Relaxed surfaces of MnPt6Zn5 (Cmmm)

Miller indices refer to the conventional cell with roughly a = 4.1 Å, b = 12.2 Å, c = 7.1 Å. A slab's termination, or an adsorbate's site, needn't be the most stable one. Unless it was free, the lattice is the bulk crystal's, which may come from another functional.

A (010) slab (2 Mn, 12 Pt and 10 Zn atoms), relaxed in r2SCAN:
24
Lattice="4.0387 0 0 0 6.998 0 0 0 24.3945" pbc="T T F"
Zn 2.019 3.499 7.027
Zn 2.019 0 7.114
Pt 0 1.815 7.244
Pt 0 5.183 7.244
Mn 0 0 9.132
Pt 2.019 1.763 9.177
Zn 0 3.499 9.202
Pt 2.019 5.235 9.177
Zn 2.019 0 11.178
Pt 0 1.753 11.19
Zn 2.019 3.499 11.189
Pt 0 5.245 11.19
Zn 0 0 13.216
Pt 2.019 1.753 13.204
Zn 0 3.499 13.205
Pt 2.019 5.245 13.204
Pt 0 1.763 15.217
Zn 2.019 3.499 15.192
Pt 0 5.235 15.217
Mn 2.019 0 15.263
Pt 2.019 1.815 17.151
Pt 2.019 5.183 17.151
Zn 0 0 17.28
Zn 0 3.499 17.369

A (100) slab (6 Mn, 36 Pt and 30 Zn atoms), relaxed in r2SCAN:
72
Lattice="6.998 0 0 0 12.1185 0 0 0 24.3767" pbc="T T F"
Mn 0 0 7.034
Zn 3.499 0 6.984
Zn 3.499 4.079 7.032
Zn 3.499 8.04 7.032
Zn 0 4.031 7.105
Zn 0 8.088 7.105
Pt 1.772 6.059 7.233
Pt 5.227 6.059 7.233
Pt 1.831 2.046 7.259
Pt 5.167 2.046 7.259
Pt 1.831 10.072 7.259
Pt 5.167 10.072 7.259
Pt 1.75 0 9.139
Pt 5.248 0 9.139
Zn 0 2.015 9.132
Zn 0 10.104 9.132
Zn 3.499 2.009 9.213
Pt 1.755 4.042 9.181
Pt 5.243 4.042 9.181
Mn 0 6.059 9.151
Zn 3.499 6.059 9.163
Pt 1.755 8.077 9.181
Pt 5.243 8.077 9.181
Zn 3.499 10.109 9.213
Mn 0 0 11.163
Zn 3.499 0 11.162
Pt 1.75 2.028 11.17
Pt 5.248 2.028 11.17
Zn 3.499 4.05 11.192
Zn 0 4.054 11.184
Pt 1.772 6.059 11.187
Pt 5.226 6.059 11.187
Zn 0 8.064 11.184
Zn 3.499 8.068 11.192
Pt 1.75 10.09 11.17
Pt 5.248 10.09 11.17
Pt 1.771 0 13.189
Pt 5.227 0 13.189
Zn 0 2.005 13.193
Zn 3.499 2.009 13.184
Pt 1.75 4.031 13.207
Pt 5.248 4.031 13.207
Mn 0 6.059 13.214
Zn 3.499 6.059 13.215
Pt 1.75 8.088 13.207
Pt 5.248 8.088 13.207
Zn 0 10.113 13.193
Zn 3.499 10.109 13.184
Mn 0 0 15.226
Zn 3.499 0 15.213
Pt 1.755 2.017 15.196
Pt 5.243 2.017 15.196
Zn 0 4.044 15.244
Zn 3.499 4.05 15.164
Pt 1.75 6.059 15.237
Pt 5.248 6.059 15.237
Zn 0 8.074 15.244
Zn 3.499 8.068 15.164
Pt 1.755 10.101 15.196
Pt 5.243 10.101 15.196
Pt 1.773 0 17.143
Pt 5.226 0 17.143
Pt 1.831 4.013 17.118
Pt 5.167 4.013 17.118
Pt 1.831 8.105 17.118
Pt 5.167 8.105 17.118
Zn 0 2.028 17.272
Zn 3.499 1.981 17.345
Mn 0 6.059 17.343
Zn 0 10.09 17.272
Zn 3.499 10.137 17.345
Zn 3.499 6.059 17.393

A (112) slab (8 Mn, 48 Pt and 40 Zn atoms), relaxed in r2SCAN:
96
Lattice="10.6872 0 0 3.0524 12.4037 0 0 0 24.6466" pbc="T T F"
Mn 7.773 11.119 7.209
Zn 13.117 11.097 7.244
Pt 5.07 11.104 7.392
Pt 10.489 11.094 7.436
Zn 6.205 8.902 7.999
Zn 11.555 8.872 7.968
Zn 4.677 2.781 8.073
Zn 10.013 2.804 8.059
Pt 1.992 2.716 8.203
Pt 7.344 2.757 8.231
Pt 3.524 8.92 8.171
Pt 8.879 8.95 8.202
Zn 8.481 0.569 8.746
Pt 0.379 0.533 8.827
Zn 3.132 0.533 8.772
Pt 5.75 0.528 8.814
Zn 4.681 6.725 8.789
Zn 10.022 6.719 8.759
Pt 1.992 6.792 8.997
Pt 7.335 6.792 8.989
Mn 3.131 4.531 9.61
Zn 8.49 4.568 9.573
Pt 11.115 4.556 9.647
Pt 5.771 4.556 9.66
Mn 4.552 10.699 9.828
Pt 7.228 10.718 9.802
Pt 12.546 10.717 9.789
Zn 9.896 10.716 9.851
Zn 1.508 2.223 10.627
Pt 4.206 2.229 10.606
Zn 6.843 2.231 10.624
Pt 9.53 2.247 10.581
Pt 11.037 8.476 10.632
Zn 3.045 8.48 10.684
Pt 5.719 8.477 10.673
Zn 8.383 8.473 10.679
Pt 4.207 6.219 11.444
Pt 9.539 6.208 11.411
Zn 8.396 12.395 11.444
Pt 2.68 0.008 11.487
Pt 8.01 0.019 11.459
Zn 1.531 6.197 11.473
Zn 6.87 6.193 11.451
Zn 13.734 12.399 11.452
Pt 8.012 3.947 12.216
Zn 5.353 3.952 12.246
Pt 2.694 3.942 12.252
Mn 10.697 3.949 12.263
Pt 4.209 10.148 12.43
Zn 6.868 10.143 12.401
Mn 12.211 10.146 12.383
Pt 9.527 10.153 12.395
Pt 1.158 1.672 13.187
Zn 3.825 1.7 13.202
Pt 6.488 1.683 13.159
Zn 9.174 1.696 13.194
Pt 2.682 7.887 13.235
Zn 5.351 7.902 13.195
Pt 8.014 7.876 13.202
Zn 10.69 7.898 13.174
Zn 3.837 5.622 13.967
Pt 6.502 5.617 13.973
Zn 9.175 5.614 13.963
Pt 11.871 5.619 14.014
Zn 5.378 11.864 14.022
Pt 8.015 11.866 14.04
Zn 10.713 11.872 14.019
Pt 13.378 11.848 14.065
Zn 2.325 3.379 14.795
Pt 4.993 3.377 14.844
Mn 7.669 3.396 14.818
Pt 10.362 3.378 14.857
Pt 6.45 9.539 14.987
Pt 11.793 9.539 15
Mn 9.09 9.564 15.036
Zn 3.731 9.527 15.073
Pt 10.229 7.302 15.649
Pt 4.886 7.303 15.658
Pt 3.418 1.164 15.833
Pt 8.79 1.158 15.819
Zn 0.687 1.122 15.901
Zn 6.036 1.159 15.874
Zn 2.198 7.376 15.888
Zn 7.54 7.37 15.857
Pt 3.341 5.145 16.444
Pt 4.877 11.338 16.415
Pt 10.228 11.379 16.444
Pt 8.697 5.175 16.476
Zn 6.016 5.193 16.647
Zn 7.544 11.314 16.573
Zn 12.895 11.291 16.588
Zn 11.354 5.223 16.678
Pt 1.732 3.001 17.211
Pt 7.151 2.991 17.255
Mn 4.448 2.976 17.438
Zn 9.791 2.998 17.402

A (131) slab (8 Mn, 48 Pt and 40 Zn atoms), relaxed in r2SCAN with the first 36 atoms held:
96
Lattice="8.0798 0 0 -2.0236 16.0305 0 0 0 24.2115" pbc="T T F"
Pt 3.526 0.189 10.441
Pt 4.527 2.87 10.443
Pt 6.554 8.205 10.441
Pt -0.524 10.885 10.443
Pt 5.545 5.545 10.451
Pt 0.493 13.56 10.451
Zn 2.021 2.291 11.112
Zn 3.031 4.957 11.107
Zn 4.04 7.64 11.117
Zn 5.049 10.306 11.112
Zn 6.059 12.972 11.107
Zn -1.012 15.655 11.117
Pt 7.595 1.711 11.781
Pt 0.517 4.392 11.783
Pt 1.526 7.052 11.773
Pt 2.543 9.727 11.781
Pt 3.545 12.407 11.783
Pt 4.554 15.067 11.773
Mn 5.052 1.146 12.434
Zn 6.061 3.811 12.429
Zn 7.07 6.496 12.44
Mn 0 9.161 12.434
Zn 1.009 11.826 12.429
Zn 2.019 14.511 12.44
Pt 2.509 0.58 13.087
Pt 3.526 3.255 13.096
Pt 4.535 5.915 13.085
Pt 5.537 8.596 13.087
Pt 6.554 11.27 13.096
Pt -0.517 13.93 13.085
Zn 0.002 0.001 13.756
Zn 1.012 2.667 13.752
Zn 2.021 5.35 13.761
Zn 3.031 8.016 13.756
Zn 4.04 10.682 13.752
Zn 5.049 13.365 13.761
Mn 1.024 5.726 7.196
Mn 4.052 13.741 7.196
Zn 7.04 0.409 7.305
Zn -0.046 3.052 7.291
Zn 1.988 8.425 7.305
Zn 2.982 11.067 7.291
Pt 5.608 2.449 7.884
Pt 6.644 5.129 7.877
Pt -0.413 7.79 7.915
Pt 0.556 10.465 7.884
Pt 1.592 13.145 7.877
Pt 2.615 15.806 7.915
Zn 3.1 1.874 8.35
Zn 4.122 4.555 8.338
Zn 5.138 7.217 8.343
Zn 6.128 9.89 8.35
Zn -0.93 12.57 8.338
Zn 0.086 15.233 8.343
Pt 1.665 3.951 9.046
Pt 2.685 6.62 9.046
Pt 4.693 11.966 9.046
Pt 5.713 14.636 9.046
Pt 0.661 1.274 9.061
Pt 3.689 9.289 9.061
Zn 6.124 0.75 9.84
Mn 7.121 3.415 9.807
Zn 0.077 6.067 9.811
Zn 1.072 8.765 9.84
Mn 2.069 11.431 9.807
Zn 3.105 14.082 9.811
Pt 6.556 2.112 14.369
Pt -0.526 4.774 14.364
Pt 0.498 7.445 14.376
Pt 1.504 10.127 14.369
Pt 2.502 12.789 14.364
Pt 3.526 15.46 14.376
Zn 3.918 1.572 15.185
Zn 4.92 4.257 15.201
Mn 5.97 6.904 15.176
Zn -1.134 9.588 15.185
Zn -0.132 12.273 15.201
Mn 0.919 14.919 15.176
Pt 1.401 1.001 15.691
Pt 2.403 3.674 15.69
Pt 3.402 6.348 15.694
Pt 4.429 9.016 15.691
Pt 5.431 11.69 15.69
Pt -1.65 14.363 15.694
Zn 7.144 0.371 16.517
Zn 0.066 3.032 16.52
Zn 1.065 5.692 16.54
Zn 2.093 8.386 16.517
Zn 3.094 11.047 16.52
Zn 4.093 13.707 16.54
Pt 5.673 2.441 16.877
Pt 6.687 5.097 16.914
Pt -0.365 7.786 16.908
Pt 0.621 10.456 16.877
Pt 1.635 13.113 16.914
Pt 2.663 15.801 16.908

A (032) slab (8 Mn, 48 Pt and 40 Zn atoms), relaxed in r2SCAN:
96
Lattice="4.0387 0 0 0 32.0653 0 0 0 23.5691" pbc="T T F"
Mn 0 0.036 7.15
Zn 0 5.427 7.178
Zn 0 10.745 7.204
Zn 0 16.083 7.199
Zn 0 21.436 7.227
Zn 0 26.742 7.211
Pt 0 8.088 7.302
Pt 0 18.769 7.33
Pt 0 2.759 7.372
Pt 0 13.429 7.379
Pt 0 24.105 7.386
Pt 0 29.405 7.421
Zn 2.019 3.889 8.344
Pt 2.019 1.137 8.422
Pt 2.019 6.491 8.435
Mn 2.019 9.226 8.393
Pt 2.019 11.842 8.449
Zn 2.019 14.577 8.363
Pt 2.019 17.166 8.428
Zn 2.019 19.902 8.377
Zn 2.019 25.244 8.38
Zn 2.019 30.583 8.414
Pt 2.019 22.508 8.456
Pt 2.019 27.842 8.456
Zn 0 2.257 9.833
Pt 0 4.952 9.787
Zn 0 7.637 9.82
Pt 0 15.629 9.819
Mn 0 18.306 9.822
Pt 0 20.987 9.843
Pt 0 26.305 9.831
Pt 0 31.662 9.815
Pt 0 10.318 9.854
Zn 0 12.961 9.855
Zn 0 23.648 9.862
Zn 0 28.978 9.909
Pt 2.019 3.419 11.046
Zn 2.019 0.761 11.087
Zn 2.019 6.103 11.088
Pt 2.019 8.78 11.098
Zn 2.019 11.463 11.1
Pt 2.019 14.125 11.09
Zn 2.019 16.799 11.095
Pt 2.019 19.471 11.118
Zn 2.019 22.138 11.095
Pt 2.019 24.795 11.118
Mn 2.019 27.481 11.134
Pt 2.019 30.172 11.14
Pt 0 1.895 12.43
Mn 0 4.586 12.435
Pt 0 7.272 12.451
Zn 0 9.929 12.474
Pt 0 12.596 12.45
Zn 0 15.268 12.473
Pt 0 17.942 12.478
Zn 0 20.604 12.468
Pt 0 23.287 12.471
Zn 0 25.964 12.481
Pt 0 28.648 12.523
Zn 0 31.306 12.483
Zn 2.019 3.09 13.661
Pt 2.019 5.763 13.739
Zn 2.019 8.42 13.707
Pt 2.019 11.08 13.725
Mn 2.019 13.761 13.746
Pt 2.019 16.438 13.749
Zn 2.019 19.106 13.713
Pt 2.019 21.749 13.715
Zn 2.019 24.431 13.749
Zn 2.019 29.81 13.737
Pt 2.019 0.405 13.756
Pt 2.019 27.115 13.783
Pt 0 4.225 15.114
Pt 0 9.559 15.113
Pt 0 14.901 15.14
Pt 0 20.225 15.12
Pt 0 25.576 15.134
Pt 0 30.93 15.148
Zn 0 1.484 15.157
Zn 0 6.824 15.19
Zn 0 12.165 15.191
Zn 0 17.49 15.205
Mn 0 22.841 15.176
Zn 0 28.178 15.226
Pt 2.019 2.662 16.149
Pt 2.019 7.962 16.184
Pt 2.019 13.298 16.238
Pt 2.019 18.639 16.189
Pt 2.019 29.308 16.198
Zn 2.019 10.631 16.342
Pt 2.019 23.979 16.267
Zn 2.019 5.326 16.358
Zn 2.019 15.984 16.369
Zn 2.019 21.322 16.365
Zn 2.019 26.64 16.391
Mn 2.019 32.032 16.421

A (021) slab (6 Mn, 36 Pt and 30 Zn atoms), relaxed in r2SCAN:
72
Lattice="4.0387 0 0 0 18.5134 0 0 0 28.0223" pbc="T T F"
Zn 0 2.728 7.346
Pt 0 0.119 7.815
Pt 2.019 9.255 7.782
Zn 2.019 6.654 7.925
Zn 0 15.975 7.973
Pt 2.019 4.032 8.35
Zn 0 10.739 8.361
Pt 0 13.379 8.367
Zn 2.019 1.404 8.627
Pt 0 7.924 9.049
Pt 2.019 17.221 9.088
Mn 0 5.334 9.321
Mn 2.019 14.597 9.346
Pt 2.019 11.863 9.662
Pt 0 2.652 9.922
Zn 2.019 9.273 10.234
Zn 0 0.007 10.329
Pt 2.019 6.611 10.616
Pt 0 15.895 10.65
Zn 0 13.226 10.912
Zn 2.019 3.995 10.989
Pt 0 10.602 11.269
Pt 2.019 1.339 11.386
Zn 0 7.943 11.687
Zn 2.019 17.211 11.762
Pt 0 5.29 12.102
Pt 2.019 14.559 12.085
Zn 2.019 11.911 12.371
Zn 0 2.652 12.559
Pt 2.019 9.243 12.816
Pt 0 0.003 12.949
Zn 2.019 6.608 13.25
Zn 0 15.879 13.278
Pt 0 13.231 13.576
Pt 2.019 3.979 13.661
Mn 0 10.582 13.939
Mn 2.019 1.323 14.083
Pt 0 7.926 14.361
Pt 2.019 17.188 14.446
Zn 2.019 14.54 14.744
Zn 0 5.297 14.772
Pt 2.019 11.903 15.074
Pt 0 2.662 15.206
Zn 2.019 9.253 15.463
Zn 0 18.508 15.652
Pt 2.019 6.615 15.92
Pt 0 15.86 15.937
Zn 2.019 3.962 16.335
Zn 0 13.207 16.26
Pt 0 10.566 16.636
Pt 2.019 1.304 16.754
Zn 0 7.91 17.033
Zn 2.019 17.193 17.111
Pt 0 5.294 17.406
Pt 2.019 14.523 17.372
Zn 2.019 11.898 17.693
Zn 0 2.633 17.788
Pt 2.019 9.253 18.1
Pt 0 0.043 18.361
Mn 2.019 6.572 18.7
Mn 0 15.821 18.675
Pt 0 13.198 18.936
Pt 2.019 3.982 18.973
Zn 0 10.501 19.395
Zn 2.019 1.166 19.663
Pt 0 7.873 19.673
Pt 2.019 17.039 19.655
Zn 2.019 14.443 20.049
Zn 0 5.251 20.096
Pt 0 2.65 20.24
Pt 2.019 11.786 20.208
Zn 2.019 9.177 20.676

A (111) slab (8 Mn, 48 Pt and 40 Zn atoms), relaxed in r2SCAN:
96
Lattice="8.0798 0 0 2.0187 12.6132 0 0 0 28.267" pbc="T T F"
Zn 5.219 0.487 7.509
Pt 3.653 2.55 7.464
Pt 8.531 10.826 7.89
Zn 1.111 2.36 8.001
Zn 2.08 8.741 8.059
Pt 2.679 0.174 8.37
Pt 3.563 6.506 8.431
Zn 5.153 4.396 8.457
Zn 6.051 10.605 8.452
Pt 6.713 2.178 8.841
Pt 7.665 8.463 8.914
Mn 2.103 12.564 8.907
Mn 1.024 6.286 8.966
Pt 3.642 10.392 9.347
Pt 2.508 4.118 9.366
Zn 5.132 8.241 9.434
Zn 4.118 1.91 9.774
Pt 6.577 6.076 9.846
Pt 7.613 12.348 9.993
Zn 8.1 3.938 10.112
Zn 9.166 10.183 10.275
Pt 1.5 1.7 10.538
Pt 2.584 8.017 10.532
Zn 4.091 5.801 10.792
Zn 5.074 12.113 10.81
Pt 5.598 3.65 11.032
Pt 6.541 9.929 11.077
Zn 7.088 1.443 11.332
Zn 8.11 7.734 11.346
Pt 1.539 5.571 11.597
Pt 2.538 11.903 11.613
Zn 3.049 3.399 11.87
Zn 4.046 9.728 11.873
Pt 4.571 1.211 12.193
Pt 5.535 7.552 12.162
Mn 7.08 5.366 12.401
Mn 8.09 11.619 12.482
Pt 0.511 3.156 12.721
Pt 1.547 9.447 12.749
Zn 2.03 0.959 13.023
Zn 3.037 7.257 13.008
Pt 4.537 5.102 13.272
Pt 5.543 11.395 13.317
Zn 6.069 2.929 13.561
Zn 7.076 9.209 13.592
Pt 7.582 0.737 13.877
Pt 8.615 7.026 13.859
Zn 2.024 4.838 14.124
Zn 3.028 11.172 14.143
Pt 3.531 2.659 14.39
Pt 4.517 8.983 14.408
Zn 5.043 0.467 14.706
Zn 6.056 6.801 14.675
Pt 7.589 4.615 14.95
Pt 8.595 10.907 14.996
Zn 1.003 2.437 15.245
Zn 2.015 8.752 15.259
Pt 2.522 0.24 15.546
Pt 3.504 6.562 15.518
Mn 5.041 4.39 15.785
Mn 6.051 10.643 15.866
Pt 6.542 2.185 16.074
Pt 7.596 8.458 16.105
Zn 1.006 6.282 16.394
Zn 10.082 12.61 16.397
Pt 2.514 4.106 16.654
Pt 3.513 10.438 16.671
Zn 4.025 1.954 16.935
Zn 5.021 8.276 16.921
Pt 6.59 6.08 17.19
Pt 7.533 12.36 17.235
Zn 8.057 3.897 17.457
Zn 9.04 10.209 17.475
Pt 1.533 1.696 17.729
Pt 2.468 7.993 17.735
Zn 3.966 5.827 17.992
Zn 5.031 12.071 18.155
Pt 5.518 3.661 18.274
Pt 6.555 9.934 18.42
Zn 6.995 1.487 18.493
Zn 7.999 7.769 18.833
Pt 1.41 5.618 18.92
Pt 2.544 11.892 18.901
Mn 4.028 9.724 19.301
Pt 4.4 1.219 19.425
Mn 2.948 3.446 19.359
Pt 5.466 7.547 19.353
Zn 7.081 5.405 19.815
Pt 9.568 9.504 19.836
Zn 7.978 11.613 19.81
Pt 8.434 3.223 19.897
Zn 2.971 7.269 20.208
Zn 1.922 1.036 20.266
Pt 4.601 5.184 20.377
Pt 7.459 0.847 20.803
Zn 5.894 2.909 20.758
